Relaxed surfaces of Pt4Ge3Al (Pmn21)

Miller indices refer to the conventional cell with roughly a = 7.3 Å, b = 6.1 Å, c = 5.7 Å. A slab's termination, or an adsorbate's site, needn't be the most stable one. Unless it was free, the lattice is the bulk crystal's, which may come from another functional.

A (210) slab (6 Al, 18 Ge and 24 Pt atoms), relaxed in RPBE:
48
Lattice="5.8032 0 0 0 14.5617 0 0 0 22.7809" pbc="T T F"
Ge 4.742 6.361 7.136
Ge 3.946 9.982 7.126
Ge 4.741 13.572 7.148
Al 3.93 2.711 7.545
Pt 5.793 4.243 8.147
Pt 2.887 0.517 8.177
Pt 5.758 1.12 8.201
Pt 2.921 7.811 8.181
Pt 5.791 11.447 8.164
Pt 2.955 4.868 8.344
Pt 5.735 8.521 8.31
Pt 2.941 12.134 8.344
Ge 1.717 2.677 9.066
Ge 1.073 6.389 9.132
Ge 1.836 9.977 9.084
Al 1.034 13.571 9.167
Ge 4.133 0.824 10.318
Al 4.106 8.184 10.328
Ge 4.724 4.529 10.421
Ge 4.728 11.792 10.374
Pt 2.919 13.32 11.241
Pt 2.89 2.948 11.309
Pt 2.935 6.055 11.324
Pt 0.008 2.426 11.374
Pt 2.909 10.235 11.407
Pt 0.033 6.607 11.457
Pt 5.792 9.714 11.472
Pt 0.018 13.903 11.539
Ge 1.826 0.869 12.407
Ge 1.822 8.132 12.36
Al 1.205 4.478 12.453
Ge 1.231 11.837 12.463
Ge 3.975 6.272 13.649
Al 3.936 13.652 13.613
Ge 4.738 2.684 13.697
Ge 4.618 9.985 13.715
Pt 0.039 0.527 14.437
Pt 0.053 7.794 14.436
Pt 2.834 4.141 14.471
Pt 2.89 1.214 14.617
Pt 0.019 4.85 14.599
Pt 2.891 8.419 14.634
Pt 2.857 11.542 14.58
Pt 5.789 12.145 14.604
Al 1.029 9.95 15.236
Ge 1.84 6.301 15.645
Ge 1.839 13.651 15.633
Ge 1.044 2.679 15.655

A (210) slab with O added as an adsorbate (12 Al, 36 Ge, 1 O and 48 Pt atoms), relaxed in RPBE with the first 48 atoms held:
97
Lattice="11.6063 0 0 0 14.5617 0 0 0 22.7809" pbc="T T F"
Ge 4.742 6.361 5.886
Ge 10.545 6.361 5.886
Ge 3.946 9.982 5.876
Ge 9.749 9.982 5.876
Ge 4.741 13.572 5.898
Ge 10.544 13.572 5.898
Al 3.93 2.711 6.295
Al 9.733 2.711 6.295
Pt 2.887 0.517 6.927
Pt 8.69 0.517 6.927
Pt 5.793 4.243 6.897
Pt 11.596 4.243 6.897
Pt 2.921 7.811 6.931
Pt 8.724 7.811 6.931
Pt 5.791 11.447 6.914
Pt 11.594 11.447 6.914
Pt 5.758 1.12 6.951
Pt 11.562 1.12 6.951
Pt 2.955 4.868 7.094
Pt 8.758 4.868 7.094
Pt 5.735 8.521 7.06
Pt 11.538 8.521 7.06
Pt 2.941 12.134 7.094
Pt 8.744 12.134 7.094
Ge 1.717 2.677 7.816
Ge 7.52 2.677 7.816
Ge 1.836 9.977 7.834
Ge 7.639 9.977 7.834
Ge 1.073 6.389 7.882
Ge 6.877 6.389 7.882
Al 1.034 13.571 7.917
Al 6.838 13.571 7.917
Ge 4.133 0.824 9.068
Ge 9.936 0.824 9.068
Al 4.106 8.184 9.078
Al 9.909 8.184 9.078
Ge 4.728 11.792 9.124
Ge 10.531 11.792 9.124
Ge 4.724 4.529 9.171
Ge 10.527 4.529 9.171
Pt 2.919 13.32 9.991
Pt 8.722 13.32 9.991
Pt 0.008 2.426 10.124
Pt 5.811 2.426 10.124
Pt 2.935 6.055 10.074
Pt 8.738 6.055 10.074
Pt 5.792 9.714 10.222
Pt 11.595 9.714 10.222
Pt 2.885 2.951 10.059
Pt 8.697 2.956 10.063
Pt 0.024 6.591 10.203
Pt 5.833 6.6 10.195
Pt 2.909 10.236 10.162
Pt 8.713 10.236 10.152
Pt 0.021 13.912 10.292
Pt 5.827 13.912 10.29
Ge 1.825 8.128 11.079
Ge 7.626 8.125 11.085
Ge 1.833 0.874 11.161
Ge 7.642 0.873 11.157
Al 1.196 4.488 11.185
Al 6.987 4.484 11.191
Ge 1.211 11.83 11.216
Ge 7.031 11.835 11.196
Ge 4.781 2.636 12.45
Ge 9.839 6.25 12.373
Al 3.951 13.63 12.359
Al 9.766 13.659 12.366
Ge 10.541 2.693 12.453
Ge 4.614 9.992 12.457
Ge 10.491 9.995 12.51
Ge 3.815 6.257 12.579
Pt 0.103 7.831 13.041
Pt 2.863 4.045 13.095
Pt 5.828 7.771 13.143
Pt 5.853 0.5 13.219
Pt 0.059 0.551 13.205
Pt 8.617 4.139 13.182
Pt 0.073 4.802 13.328
Pt 5.788 4.846 13.329
Pt 2.872 8.443 13.316
Pt 8.715 8.408 13.334
Pt 2.814 11.528 13.275
Pt 8.679 11.534 13.32
Pt 5.798 12.129 13.343
Pt 2.913 1.14 13.381
Pt 8.699 1.205 13.381
Pt 11.592 12.13 13.382
Al 6.844 9.921 13.93
Ge 7.636 6.294 14.309
Al 1.04 9.988 14.321
Ge 1.127 2.729 14.358
Ge 6.851 2.688 14.411
Ge 1.833 13.61 14.421
Ge 7.667 13.628 14.363
Ge 1.265 7.441 15.308
O 1.038 9.19 15.893

A (210) slab (12 Al, 36 Ge and 48 Pt atoms), relaxed in RPBE with the first 48 atoms held:
96
Lattice="11.6063 0 0 0 14.5617 0 0 0 22.7809" pbc="T T F"
Ge 4.742 6.361 5.886
Ge 10.545 6.361 5.886
Ge 3.946 9.982 5.876
Ge 9.749 9.982 5.876
Ge 4.741 13.572 5.898
Ge 10.544 13.572 5.898
Al 3.93 2.711 6.295
Al 9.733 2.711 6.295
Pt 2.887 0.517 6.927
Pt 8.69 0.517 6.927
Pt 5.793 4.243 6.897
Pt 11.596 4.243 6.897
Pt 2.921 7.811 6.931
Pt 8.724 7.811 6.931
Pt 5.791 11.447 6.914
Pt 11.594 11.447 6.914
Pt 5.758 1.12 6.951
Pt 11.562 1.12 6.951
Pt 2.955 4.868 7.094
Pt 8.758 4.868 7.094
Pt 5.735 8.521 7.06
Pt 11.538 8.521 7.06
Pt 2.941 12.134 7.094
Pt 8.744 12.134 7.094
Ge 1.717 2.677 7.816
Ge 7.52 2.677 7.816
Ge 1.836 9.977 7.834
Ge 7.639 9.977 7.834
Ge 1.073 6.389 7.882
Ge 6.877 6.389 7.882
Al 1.034 13.571 7.917
Al 6.838 13.571 7.917
Ge 4.133 0.824 9.068
Ge 9.936 0.824 9.068
Al 4.106 8.184 9.078
Al 9.909 8.184 9.078
Ge 4.728 11.792 9.124
Ge 10.531 11.792 9.124
Ge 4.724 4.529 9.171
Ge 10.527 4.529 9.171
Pt 2.919 13.32 9.991
Pt 8.722 13.32 9.991
Pt 0.008 2.426 10.124
Pt 5.811 2.426 10.124
Pt 2.935 6.055 10.074
Pt 8.738 6.055 10.074
Pt 5.792 9.714 10.222
Pt 11.595 9.714 10.222
Pt 2.892 2.952 10.06
Pt 8.694 2.954 10.061
Pt 0.032 6.61 10.207
Pt 5.837 6.61 10.205
Pt 2.907 10.242 10.158
Pt 8.71 10.243 10.155
Pt 0.019 13.907 10.29
Pt 5.822 13.907 10.289
Ge 1.822 8.135 11.105
Ge 7.629 8.136 11.104
Ge 1.829 0.872 11.153
Ge 7.633 0.872 11.15
Al 1.203 4.48 11.205
Al 7 4.481 11.199
Ge 1.226 11.841 11.212
Ge 7.028 11.84 11.21
Ge 4.73 2.683 12.443
Ge 10.542 2.683 12.446
Ge 3.97 6.274 12.403
Ge 9.782 6.272 12.4
Al 3.937 13.653 12.361
Al 9.742 13.652 12.36
Ge 4.615 9.985 12.463
Ge 10.422 9.984 12.464
Pt 0.036 0.529 13.191
Pt 5.841 0.529 13.185
Pt 2.834 4.142 13.222
Pt 8.637 4.139 13.211
Pt 0.053 7.793 13.192
Pt 5.858 7.791 13.178
Pt 2.855 11.545 13.326
Pt 8.659 11.544 13.322
Pt 2.887 1.212 13.369
Pt 8.694 1.211 13.364
Pt 0.019 4.849 13.354
Pt 5.818 4.848 13.35
Pt 2.888 8.42 13.381
Pt 8.697 8.416 13.38
Pt 5.788 12.143 13.356
Pt 11.591 12.144 13.358
Al 6.835 9.949 13.972
Al 1.029 9.953 13.981
Ge 1.045 2.681 14.406
Ge 6.847 2.68 14.393
Ge 1.838 6.302 14.401
Ge 7.64 6.299 14.387
Ge 1.838 13.652 14.383
Ge 7.642 13.652 14.379

A (210) slab with CO added as an adsorbate (12 Al, 1 C, 36 Ge, 1 O and 48 Pt atoms), relaxed in RPBE with the first 48 atoms held:
98
Lattice="11.6063 0 0 0 14.5617 0 0 0 22.7809" pbc="T T F"
Ge 4.742 6.361 5.886
Ge 10.545 6.361 5.886
Ge 3.946 9.982 5.876
Ge 9.749 9.982 5.876
Ge 4.741 13.572 5.898
Ge 10.544 13.572 5.898
Al 3.93 2.711 6.295
Al 9.733 2.711 6.295
Pt 2.887 0.517 6.927
Pt 8.69 0.517 6.927
Pt 5.793 4.243 6.897
Pt 11.596 4.243 6.897
Pt 2.921 7.811 6.931
Pt 8.724 7.811 6.931
Pt 5.791 11.447 6.914
Pt 11.594 11.447 6.914
Pt 5.758 1.12 6.951
Pt 11.562 1.12 6.951
Pt 2.955 4.868 7.094
Pt 8.758 4.868 7.094
Pt 5.735 8.521 7.06
Pt 11.538 8.521 7.06
Pt 2.941 12.134 7.094
Pt 8.744 12.134 7.094
Ge 1.717 2.677 7.816
Ge 7.52 2.677 7.816
Ge 1.836 9.977 7.834
Ge 7.639 9.977 7.834
Ge 1.073 6.389 7.882
Ge 6.877 6.389 7.882
Al 1.034 13.571 7.917
Al 6.838 13.571 7.917
Ge 4.133 0.824 9.068
Ge 9.936 0.824 9.068
Al 4.106 8.184 9.078
Al 9.909 8.184 9.078
Ge 4.728 11.792 9.124
Ge 10.531 11.792 9.124
Ge 4.724 4.529 9.171
Ge 10.527 4.529 9.171
Pt 2.919 13.32 9.991
Pt 8.722 13.32 9.991
Pt 0.008 2.426 10.124
Pt 5.811 2.426 10.124
Pt 2.935 6.055 10.074
Pt 8.738 6.055 10.074
Pt 5.792 9.714 10.222
Pt 11.595 9.714 10.222
Pt 2.894 2.952 10.051
Pt 8.694 2.959 10.058
Pt 2.908 10.243 10.147
Pt 0.031 6.609 10.207
Pt 5.84 6.611 10.209
Pt 8.676 10.264 10.176
Pt 0.025 13.913 10.288
Pt 5.83 13.912 10.287
Ge 1.843 0.873 11.148
Ge 7.644 0.875 11.147
Ge 1.829 8.135 11.101
Ge 7.64 8.142 11.105
Al 1.21 4.477 11.2
Al 7.004 4.483 11.201
Ge 1.208 11.836 11.189
Ge 6.979 11.866 11.34
Al 9.766 13.659 12.323
Ge 10.576 2.699 12.446
Ge 3.997 6.272 12.394
Ge 9.806 6.266 12.389
Ge 4.653 9.963 12.446
Al 4.008 13.648 12.351
Ge 4.762 2.679 12.451
Ge 10.437 9.983 12.452
Pt 0.062 0.53 13.167
Pt 5.909 0.536 13.185
Pt 2.858 4.133 13.213
Pt 8.66 4.144 13.201
Pt 0.078 7.79 13.183
Pt 5.893 7.789 13.181
Pt 2.861 11.513 13.192
Pt 8.738 1.229 13.347
Pt 8.691 11.552 13.309
Pt 2.923 1.205 13.354
Pt 0.047 4.85 13.358
Pt 5.842 4.853 13.359
Pt 2.905 8.415 13.372
Pt 8.741 8.4 13.379
Pt 11.594 12.149 13.357
Pt 5.83 12.178 13.698
Al 6.904 9.917 13.983
Al 1.046 9.955 13.974
Ge 1.845 13.641 14.323
Ge 1.08 2.677 14.407
Ge 6.878 2.68 14.385
Ge 1.865 6.302 14.401
Ge 7.679 6.289 14.411
Ge 7.911 13.687 14.494
C 5.168 12.328 15.501
O 4.797 12.397 16.594

A (210) slab with CO added as an adsorbate (12 Al, 1 C, 36 Ge, 1 O and 48 Pt atoms), relaxed in RPBE with the first 48 atoms held:
98
Lattice="11.6063 0 0 0 14.5617 0 0 0 22.7809" pbc="T T F"
Ge 4.742 6.361 5.886
Ge 10.545 6.361 5.886
Ge 3.946 9.982 5.876
Ge 9.749 9.982 5.876
Ge 4.741 13.572 5.898
Ge 10.544 13.572 5.898
Al 3.93 2.711 6.295
Al 9.733 2.711 6.295
Pt 2.887 0.517 6.927
Pt 8.69 0.517 6.927
Pt 5.793 4.243 6.897
Pt 11.596 4.243 6.897
Pt 2.921 7.811 6.931
Pt 8.724 7.811 6.931
Pt 5.791 11.447 6.914
Pt 11.594 11.447 6.914
Pt 5.758 1.12 6.951
Pt 11.562 1.12 6.951
Pt 2.955 4.868 7.094
Pt 8.758 4.868 7.094
Pt 5.735 8.521 7.06
Pt 11.538 8.521 7.06
Pt 2.941 12.134 7.094
Pt 8.744 12.134 7.094
Ge 1.717 2.677 7.816
Ge 7.52 2.677 7.816
Ge 1.836 9.977 7.834
Ge 7.639 9.977 7.834
Ge 1.073 6.389 7.882
Ge 6.877 6.389 7.882
Al 1.034 13.571 7.917
Al 6.838 13.571 7.917
Ge 4.133 0.824 9.068
Ge 9.936 0.824 9.068
Al 4.106 8.184 9.078
Al 9.909 8.184 9.078
Ge 4.728 11.792 9.124
Ge 10.531 11.792 9.124
Ge 4.724 4.529 9.171
Ge 10.527 4.529 9.171
Pt 2.919 13.32 9.991
Pt 8.722 13.32 9.991
Pt 0.008 2.426 10.124
Pt 5.811 2.426 10.124
Pt 2.935 6.055 10.074
Pt 8.738 6.055 10.074
Pt 5.792 9.714 10.222
Pt 11.595 9.714 10.222
Pt 2.891 2.951 10.059
Pt 8.692 2.952 10.06
Pt 0.036 6.605 10.215
Pt 5.838 6.609 10.203
Pt 2.913 10.238 10.15
Pt 8.711 10.237 10.155
Pt 0.019 13.901 10.289
Pt 5.821 13.904 10.289
Ge 1.827 8.141 11.112
Ge 7.63 8.136 11.103
Ge 1.827 0.869 11.154
Ge 7.632 0.87 11.151
Al 1.203 4.478 11.205
Al 7.002 4.479 11.2
Ge 1.241 11.832 11.225
Ge 7.032 11.837 11.206
Ge 4.725 2.679 12.444
Ge 3.958 6.285 12.409
Ge 9.782 6.271 12.395
Al 3.92 13.636 12.373
Al 9.739 13.649 12.361
Ge 10.543 2.682 12.452
Ge 4.601 9.985 12.46
Ge 10.474 9.987 12.501
Pt 0.039 0.525 13.187
Pt 5.834 0.521 13.181
Pt 2.835 4.144 13.227
Pt 8.634 4.138 13.215
Pt 0.056 7.797 13.161
Pt 5.861 7.79 13.16
Pt 5.812 4.851 13.342
Pt 2.842 11.524 13.349
Pt 8.665 11.531 13.315
Pt 5.784 12.138 13.346
Pt 2.886 1.203 13.372
Pt 8.691 1.21 13.366
Pt 0.022 4.851 13.353
Pt 2.879 8.433 13.393
Pt 8.706 8.423 13.374
Pt 11.589 12.147 13.352
Al 6.835 9.945 13.962
Al 1.027 9.942 14.146
Ge 1.046 2.677 14.405
Ge 6.841 2.678 14.39
Ge 1.827 6.321 14.401
Ge 7.641 6.303 14.377
Ge 1.83 13.636 14.4
Ge 7.639 13.643 14.366
C 0.503 9.863 16.136
O 0.198 9.831 17.242
